Relaxed structures: ScBr2Cl

In ScBr2Cl, every Sc atom was replaced by Ti, Ga, Y or In. Each began in the structure of ScBr2Cl, and the atoms and the lattice relaxed within its symmetry.

ScBr2Cl (P1), relaxed in HSE06+D3(BJ) (our DFT code):
8
Lattice="3.2181 1.9054 6.0888 -3.2463 1.9083 6.1031 -0.0116 -3.7506 6.0765" pbc="T T T"
Sc -0.01 0.055 3.037
Br -2.245 0.056 7.629
Br 1.075 2.003 7.596
Cl 1.145 -1.984 7.748
Cl -1.176 -1.987 10.497
Br 2.227 0.05 10.649
Br -1.14 1.995 10.69
Sc -0.035 0.062 15.228

ScBr2Cl (P1), relaxed in LDA (CP2K):
8
Lattice="3.1653 1.8872 5.9726 -3.1978 1.8893 5.9893 -0.0144 -3.7025 5.9582" pbc="T T T"
Sc -0.012 0.056 2.978
Br 1.05 1.987 7.428
Br -2.203 0.062 7.469
Cl 1.118 -1.954 7.579
Cl -1.159 -1.963 10.315
Br 2.181 0.055 10.462
Br -1.121 1.98 10.51
Sc -0.042 0.073 14.938

TiBr2Cl (P1), spin-polarized, relaxed in rVV10 (our DFT code):
8
Lattice="3.1235 1.8305 6.1508 -3.1179 1.8532 6.1426 0.0226 -3.5967 6.1186" pbc="T T T"
Ti 0.093 0.009 3.068
Br -2.079 0.09 7.646
Br 1.049 1.882 7.738
Cl 1.128 -1.825 7.777
Cl -1.066 -1.836 10.482
Br 2.11 0.034 10.777
Br -1.056 1.868 10.808
Ti -0.066 0.126 15.351

TiBr2Cl (P1), spin-polarized, relaxed in HSE06+D3(BJ) (our DFT code):
8
Lattice="3.0686 1.8863 5.9966 -3.1467 1.8885 6.0365 -0.0368 -3.716 5.9978" pbc="T T T"
Ti -0.022 0.009 2.997
Br 1.025 1.989 7.503
Br -2.184 0.05 7.561
Cl 1.091 -1.965 7.657
Cl -1.196 -1.968 10.351
Br 2.087 0.045 10.478
Br -1.163 1.98 10.546
Ti -0.098 0.095 15.031

GaBr2Cl (P1), relaxed in r2SCAN+D3(BJ) (our DFT code):
8
Lattice="3.1175 1.832 6.171 -3.113 1.8329 6.1689 0.003 -3.6394 6.1613" pbc="T T T"
Ga 0.002 0.044 3.08
Br -2.173 0.018 7.784
Br 1.086 1.949 7.774
Cl 1.118 -1.95 7.918
Cl -1.107 -1.953 10.576
Br 2.19 0.019 10.714
Br -1.093 1.942 10.739
Ga 0.006 0.032 15.42

GaBr2Cl (P1), relaxed in rVV10 (our DFT code):
8
Lattice="3.1643 1.8549 6.0926 -3.1582 1.8579 6.0892 0.0056 -3.6928 6.084" pbc="T T T"
Ga 0.003 0.05 3.039
Br -2.178 0.012 7.632
Br 1.087 1.954 7.632
Cl 1.128 -1.968 7.764
Cl -1.107 -1.965 10.494
Br 2.205 0.015 10.629
Br -1.102 1.946 10.648
Ga 0.011 0.034 15.225

GaBr2Cl (P1), relaxed in HSE06+D3(BJ) (our DFT code):
8
Lattice="3.0927 1.8187 6.064 -3.0944 1.8205 6.0648 0.0006 -3.6111 6.0551" pbc="T T T"
Ga 0 0.045 3.026
Br -2.15 0.02 7.636
Br 1.067 1.926 7.626
Cl 1.103 -1.927 7.761
Cl -1.098 -1.927 10.413
Br 2.161 0.02 10.546
Br -1.086 1.919 10.571
Ga -0.001 0.036 15.157

GaBr2Cl (P1), relaxed in LDA (CP2K):
8
Lattice="3.0721 1.8109 5.982 -3.0721 1.8125 5.9819 0.0013 -3.5903 5.9712" pbc="T T T"
Ga 0 0.048 2.983
Br -2.12 0.022 7.508
Br 1.052 1.911 7.494
Cl 1.093 -1.904 7.638
Cl -1.084 -1.908 10.286
Br 2.136 0.025 10.425
Br -1.072 1.901 10.455
Ga 0.001 0.038 14.951

YBr2Cl (P1), relaxed in rVV10 (our DFT code):
8
Lattice="3.4604 2.0537 6.1904 -3.5065 2.0625 6.2114 -0.0154 -4.052 6.1821" pbc="T T T"
Y -0.017 0.057 3.085
Br -2.409 0.065 7.709
Br 1.133 2.159 7.666
Cl 1.233 -2.159 7.813
Cl -1.276 -2.157 10.739
Br 2.384 0.056 10.893
Br -1.24 2.161 10.939
Y -0.054 0.075 15.492

YBr2Cl (P1), relaxed in HSE06+D3(BJ) (our DFT code):
8
Lattice="3.4248 2.0243 6.1404 -3.4721 2.0326 6.1624 -0.0165 -3.9967 6.1337" pbc="T T T"
Y -0.017 0.059 3.062
Br 1.122 2.119 7.625
Br -2.389 0.062 7.664
Cl 1.22 -2.125 7.763
Cl -1.265 -2.119 10.642
Br 2.358 0.053 10.79
Br -1.228 2.121 10.832
Y -0.056 0.068 15.369

YBr2Cl (P1), relaxed in LDA (CP2K):
8
Lattice="3.3551 2.0045 6.0221 -3.4082 2.0099 6.0483 -0.0218 -3.943 6.014" pbc="T T T"
Y -0.019 0.057 2.999
Br 1.092 2.119 7.448
Br -2.343 0.066 7.501
Cl 1.191 -2.109 7.579
Cl -1.252 -2.113 10.472
Br 2.31 0.062 10.604
Br -1.211 2.121 10.658
Y -0.067 0.083 15.077

InBr2Cl (P1), relaxed in rVV10 (our DFT code):
8
Lattice="3.3255 1.9583 6.157 -3.3353 1.9649 6.1602 0.0008 -3.8863 6.1476" pbc="T T T"
In -0.003 0.04 3.064
Br 1.105 2.035 7.648
Br -2.256 0.027 7.656
Cl 1.168 -2.035 7.772
Cl -1.157 -2.032 10.675
Br 2.269 0.031 10.81
Br -1.154 2.029 10.836
In -0.007 0.053 15.398

InBr2Cl (P1), relaxed in HSE06+D3(BJ) (our DFT code):
8
Lattice="3.2614 1.9209 6.1379 -3.2739 1.9252 6.1432 -0.0026 -3.8078 6.129" pbc="T T T"
In -0.005 0.038 3.058
Br -2.235 0.029 7.669
Br 1.094 2.006 7.657
Cl 1.148 -2.002 7.782
Cl -1.148 -2 10.611
Br 2.238 0.03 10.744
Br -1.138 2 10.769
In -0.013 0.051 15.35

InBr2Cl (P1), relaxed in LDA (CP2K):
8
Lattice="3.2386 1.9144 6.0519 -3.2517 1.9194 6.0572 -0.0023 -3.7916 6.0419" pbc="T T T"
In -0.005 0.038 3.013
Br -2.208 0.031 7.537
Br 1.077 1.998 7.519
Cl 1.138 -1.988 7.648
Cl -1.136 -1.99 10.486
Br 2.213 0.036 10.617
Br -1.127 1.99 10.649
In -0.014 0.053 15.135

YBr2Cl (P1), held on the lattice of ScBr2Cl, relaxed in r2SCAN+D3(BJ) (our DFT code):
8
Lattice="3.2499 1.9251 6.2028 -3.2706 1.9271 6.2135 -0.0086 -3.7938 6.19" pbc="T T T"
Y -0.01 0.048 3.092
Br -2.14 0.053 7.683
Br 1.031 1.925 7.66
Cl 1.103 -1.916 7.792
Cl -1.121 -1.913 10.786
Br 2.136 0.047 10.939
Br -1.087 1.917 10.962
Y -0.028 0.072 15.51

YBr2Cl (P1), held on the lattice of ScBr2Cl, relaxed in rVV10 (our DFT code):
8
Lattice="3.2596 1.9353 6.1309 -3.2882 1.9389 6.1451 -0.0112 -3.807 6.1174" pbc="T T T"
Y -0.014 0.055 3.056
Br 1.015 1.917 7.544
Br -2.126 0.062 7.574
Cl 1.098 -1.908 7.667
Cl -1.123 -1.899 10.691
Br 2.117 0.051 10.84
Br -1.089 1.909 10.868
Y -0.038 0.082 15.333

YBr2Cl (P1), held on the lattice of ScBr2Cl, relaxed in HSE06+D3(BJ) (our DFT code):
8
Lattice="3.218 1.9055 6.0888 -3.2463 1.9085 6.1031 -0.0115 -3.7505 6.0763" pbc="T T T"
Y -0.013 0.055 3.036
Br -2.106 0.059 7.532
Br 1.006 1.886 7.507
Cl 1.085 -1.88 7.624
Cl -1.111 -1.87 10.61
Br 2.094 0.048 10.756
Br -1.076 1.879 10.78
Y -0.038 0.076 15.229

YBr2Cl (P1), held on the lattice of ScBr2Cl, relaxed in LDA (CP2K):
8
Lattice="3.1658 1.8869 5.973 -3.1975 1.8893 5.9893 -0.0139 -3.703 5.9587" pbc="T T T"
Y -0.016 0.057 2.977
Br 0.98 1.87 7.343
Br -2.063 0.064 7.378
Cl 1.061 -1.855 7.452
Cl -1.094 -1.847 10.431
Br 2.05 0.054 10.565
Br -1.058 1.862 10.597
Y -0.044 0.087 14.94
